Relaxed structures from a DFT study of interstitial F in amorphous InGaZnO4 (cooled at 270 K/ps)

They can include metastable forms and reference structures, such as a clean host or a free molecule. Learned potentials proposed many of the starting structures, and made any amorphous part.

A periodic cell (FGa24In24O96Zn24, charge -1), relaxed in r2SCAN:
169
Lattice="13.0612 0 0 0 13.0612 0 0 0 13.0612" pbc="T T T"
O 2.151 4.204 0.013
In 2.212 12.138 0.012
Ga 1.255 2.563 0.176
In 3.74 8.568 0.191
O 10.696 0.032 0.378
O 12.535 1.964 0.54
O 9.583 6.027 0.474
In 7.612 7.03 0.54
O 3.565 10.643 0.504
Ga 6.611 3.791 0.571
F 3.573 6.494 0.623
O 10.826 10.126 0.582
Ga 11.801 11.644 0.646
O 8.569 8.922 0.763
In 11.527 6.132 1.128
O 5.746 8.378 1.082
O 7.777 12.206 1.159
In 6.87 10.239 1.28
O 5.195 4.114 1.679
In 3.21 4.678 1.832
Ga 11.565 1.075 1.906
O 7.887 3.694 1.907
O 11.821 7.998 1.862
In 5.769 0.061 1.958
O 1.784 2.719 2.037
O 2.327 12.635 2.047
O 11.474 4.438 2.259
In 10.007 9.156 2.326
O 12.209 12.361 2.329
Zn 9.696 3.649 2.543
O 3.415 8.463 2.517
O 5.43 11.174 2.532
O 4.431 1.485 2.633
O 9.878 1.582 2.585
O 6.975 6.664 2.592
Zn 8.687 13.051 2.587
Ga 2.651 1.283 2.743
O 1.464 5.459 2.7
Ga 5.176 7.605 2.727
O 1.137 10.168 2.695
In 3.429 10.575 2.652
Zn 6.644 4.801 2.983
Ga 12.931 8.911 3.012
In 0.213 3.811 3.121
O 8.166 10.063 3.186
O 7.03 0.643 3.522
O 12.405 1.856 3.458
O 4.253 6.14 3.454
In 0.887 12.052 3.531
In 2.328 7.052 3.872
Zn 7.676 8.065 3.881
O 11.471 9.787 3.884
O 9.53 7.854 3.979
Zn 4.876 2.598 4.161
O 0.424 7.71 4.242
O 5.835 8.579 4.184
O 1.778 0.869 4.343
O 9.453 12.512 4.342
O 3.296 3.674 4.429
O 2.946 11.395 4.587
Zn 11.11 11.59 4.563
In 9.763 1.507 4.749
O 9.661 3.654 4.652
O 6.216 4.037 4.701
In 8.06 10.887 5.107
Ga -0.001 1.515 5.226
O 12.697 12.571 5.169
Ga 6.571 0.617 5.3
O 0.081 3.605 5.265
Ga 10.477 8.747 5.283
In 4.598 5.286 5.405
O 4.842 1.169 5.545
Zn 7.94 3.759 5.604
O 2.725 8.503 5.721
O 2.495 5.923 5.774
Zn 11.227 3.843 5.901
In 3.025 0.228 5.999
O 7.977 1.705 5.956
Zn 13.035 8.008 6.046
Ga 5.654 8.636 6.009
O 9.954 10.412 5.958
In 2.06 3.824 6.113
Ga 3.004 10.254 6.056
O 11.31 1.73 6.174
O 6.821 12.1 6.216
O 11.197 7.436 6.253
O 7.451 9.104 6.34
O 5.434 6.896 6.54
O 1.501 1.659 6.711
O 4.722 10.078 6.72
O 12.593 9.815 6.89
Zn 13.053 11.675 6.851
O 1.966 11.539 6.998
Ga 2.501 7.246 7.08
O 4.159 4.13 7.174
O 7.725 4.456 7.375
O 10.697 4.646 7.579
O 0.782 7.372 7.695
Zn 10.226 11.246 7.743
Zn 5.618 11.514 7.69
Zn 7.939 1.303 7.909
Zn 5.97 3.889 7.888
Zn 10.762 6.658 7.901
O 4.019 12.852 7.965
O 1.402 4.121 8.143
Ga 8.028 8.739 8.084
O 11.805 12.367 8.165
In 10.966 1.257 8.301
O 6.23 2.021 8.359
O 9.005 7.237 8.446
O 9.137 12.919 8.395
Ga 1.259 2.145 8.543
Zn 5.521 6.804 8.505
Ga 9.117 4.308 8.559
O 3.514 6.818 8.551
O 12.517 2.558 8.727
Zn 12.524 4.49 8.746
In 0.334 9.209 8.658
O 8.988 10.142 8.734
Ga 4.651 1.316 8.816
O 9.295 2.472 8.925
O 2.436 9.461 8.963
In 3.252 4.68 9.104
O 6.452 8.418 9.09
In 2.408 11.631 9.101
O 3.166 2.443 9.307
O 1.362 0.502 9.497
O 5.424 5.047 9.487
O 11.735 6.053 9.538
O 6.146 11.47 9.54
In 8.179 11.687 9.892
O 0.479 11.001 10.008
Zn 12.655 12.722 10.03
O 8.633 4.988 10.25
Zn 8.86 6.998 10.344
In 2.774 7.813 10.292
O 4.882 0.79 10.577
O 2.1 5.771 10.573
O 12.836 8.583 10.563
O 11.331 0.923 10.667
Zn 2.823 1.114 10.839
Zn 9.319 1.775 10.782
Zn 6.679 4.704 10.843
Ga 6.241 8.754 10.95
Ga 11.897 7.09 11.015
O 3.048 11.895 11.08
O 7.972 0.447 11.243
O 4.554 8.144 11.312
O 10.303 7.907 11.424
In 5.058 11.686 11.428
O 0.301 3.282 11.519
Ga 0.653 9.901 11.545
O 9.249 10.975 11.53
O 7.626 7.774 11.578
Ga 6.29 1.186 11.716
Ga 1.052 5.001 11.848
Ga 11.812 2.286 11.881
O 6.565 2.923 12.001
O 10.13 3.031 11.991
O 1.975 8.745 12.041
O 6.359 10.261 12.088
Zn 9.242 4.691 12.224
Ga 9.655 9.383 12.316
O 12.673 6.085 12.387
O 2.166 1.109 12.598
O 7.138 5.259 12.631
O 0.296 11.268 12.75
Zn 9.006 12.489 12.744
O 5.471 0.107 12.963

A periodic cell (FGa24In24O96Zn24, charge -1), relaxed in HSE06:
169
Lattice="13.0612 0 0 0 13.0612 0 0 0 13.0612" pbc="T T T"
O 2.14 4.205 0.019
In 2.204 12.138 0.009
Ga 1.251 2.559 0.177
In 3.741 8.578 0.185
O 10.695 0.015 0.384
O 12.532 1.958 0.539
O 9.585 6.026 0.463
In 7.619 7.027 0.542
O 3.492 10.619 0.534
Ga 6.605 3.807 0.573
F 3.546 6.513 0.626
O 10.811 10.124 0.59
Ga 11.801 11.632 0.649
O 8.56 8.919 0.777
In 11.518 6.139 1.116
O 5.73 8.387 1.093
O 7.771 12.184 1.169
In 6.858 10.234 1.286
O 5.176 4.123 1.663
In 3.204 4.69 1.812
Ga 11.565 1.067 1.903
O 7.879 3.712 1.904
O 11.813 7.989 1.872
In 5.748 0.05 1.953
O 1.78 2.719 2.034
O 2.305 12.644 2.038
O 11.484 4.456 2.254
In 10.002 9.152 2.328
O 12.208 12.358 2.327
O 3.405 8.458 2.541
O 5.4 11.17 2.498
O 4.422 1.477 2.631
O 9.884 1.578 2.594
Zn 9.695 3.647 2.552
O 6.966 6.668 2.576
Zn 8.671 13.055 2.594
Ga 2.643 1.281 2.737
O 1.484 5.443 2.719
Ga 5.164 7.614 2.736
O 1.12 10.172 2.719
In 3.406 10.56 2.659
Zn 6.616 4.806 2.977
Ga 12.924 8.905 3.019
In 0.212 3.811 3.112
O 8.165 10.058 3.198
O 12.417 1.857 3.445
O 7.007 0.629 3.508
O 4.255 6.143 3.465
In 0.885 12.058 3.521
In 2.329 7.043 3.879
Zn 7.673 8.055 3.862
O 11.459 9.779 3.879
O 9.527 7.855 3.973
Zn 4.86 2.586 4.175
O 0.439 7.72 4.248
O 5.838 8.574 4.189
O 1.781 0.859 4.341
O 9.451 12.515 4.347
O 3.298 3.67 4.462
O 2.947 11.39 4.586
Zn 11.11 11.589 4.551
In 9.762 1.502 4.75
O 9.658 3.64 4.655
O 6.206 4.043 4.699
In 8.072 10.874 5.111
Ga 0.005 1.515 5.209
O 12.704 12.565 5.16
Ga 6.572 0.597 5.286
O 0.087 3.599 5.25
Ga 10.469 8.745 5.273
In 4.592 5.284 5.409
O 4.841 1.136 5.535
Zn 7.927 3.75 5.599
O 2.72 8.509 5.736
O 2.496 5.927 5.776
O 7.973 1.69 5.938
Zn 11.226 3.839 5.893
In 3.023 0.224 5.998
Ga 5.662 8.634 6.009
O 9.958 10.409 5.953
In 2.053 3.833 6.111
Zn 13.037 8.027 6.055
Ga 3.015 10.255 6.054
O 11.311 1.727 6.159
O 6.83 12.085 6.196
O 11.2 7.456 6.253
O 7.452 9.105 6.352
O 5.424 6.899 6.539
O 1.51 1.658 6.7
O 4.728 10.074 6.718
Zn 0.008 11.68 6.848
O 12.605 9.825 6.926
O 1.986 11.539 7.007
Ga 2.505 7.246 7.08
O 4.162 4.147 7.179
O 7.732 4.437 7.377
O 10.701 4.648 7.577
O 0.794 7.387 7.698
Zn 10.238 11.246 7.742
Zn 5.622 11.518 7.68
Zn 7.951 1.316 7.897
Zn 5.97 3.886 7.901
Zn 10.753 6.661 7.894
O 4.023 12.854 7.972
O 1.413 4.114 8.133
Ga 8.025 8.748 8.096
O 11.813 12.384 8.157
In 10.982 1.264 8.287
O 6.228 2.013 8.347
O 9.149 12.93 8.403
Ga 1.274 2.141 8.527
Zn 5.511 6.811 8.503
O 9.007 7.254 8.454
Ga 9.121 4.305 8.558
O 3.506 6.817 8.556
O 12.532 2.551 8.714
Zn 12.528 4.489 8.742
In 0.364 9.209 8.669
O 8.986 10.156 8.729
Ga 4.655 1.315 8.818
O 9.318 2.471 8.912
O 2.447 9.465 8.998
In 3.255 4.68 9.095
O 6.457 8.417 9.109
In 2.416 11.63 9.112
O 3.174 2.446 9.302
O 1.382 0.503 9.486
O 5.419 5.049 9.49
O 11.742 6.06 9.535
O 6.175 11.503 9.532
In 8.199 11.699 9.885
O 0.498 11.008 10.014
Zn 12.672 12.732 10.011
O 8.63 4.989 10.243
In 2.788 7.799 10.3
Zn 8.861 7.004 10.351
O 4.899 0.809 10.582
O 2.108 5.758 10.573
O 12.822 8.602 10.559
O 11.348 0.933 10.667
Zn 2.831 1.116 10.838
Zn 9.351 1.759 10.768
Zn 6.674 4.704 10.848
Ga 11.9 7.1 11.008
Ga 6.232 8.743 10.968
O 3.074 11.902 11.083
O 7.983 0.454 11.248
O 4.555 8.109 11.326
O 10.307 7.91 11.432
In 5.086 11.721 11.394
O 0.294 3.293 11.538
Ga 0.663 9.898 11.541
O 9.213 10.957 11.536
O 7.632 7.787 11.593
Ga 6.309 1.198 11.722
Ga 11.814 2.29 11.887
Ga 1.052 5.006 11.851
O 6.558 2.932 12.013
O 10.134 3.029 11.985
O 1.979 8.734 12.026
O 6.3 10.253 12.093
Zn 9.238 4.684 12.216
Ga 9.643 9.375 12.324
O 12.674 6.096 12.384
O 2.152 1.103 12.59
O 7.131 5.269 12.633
O 0.296 11.256 12.753
Zn 8.998 12.471 12.754
O 5.497 0.107 12.957
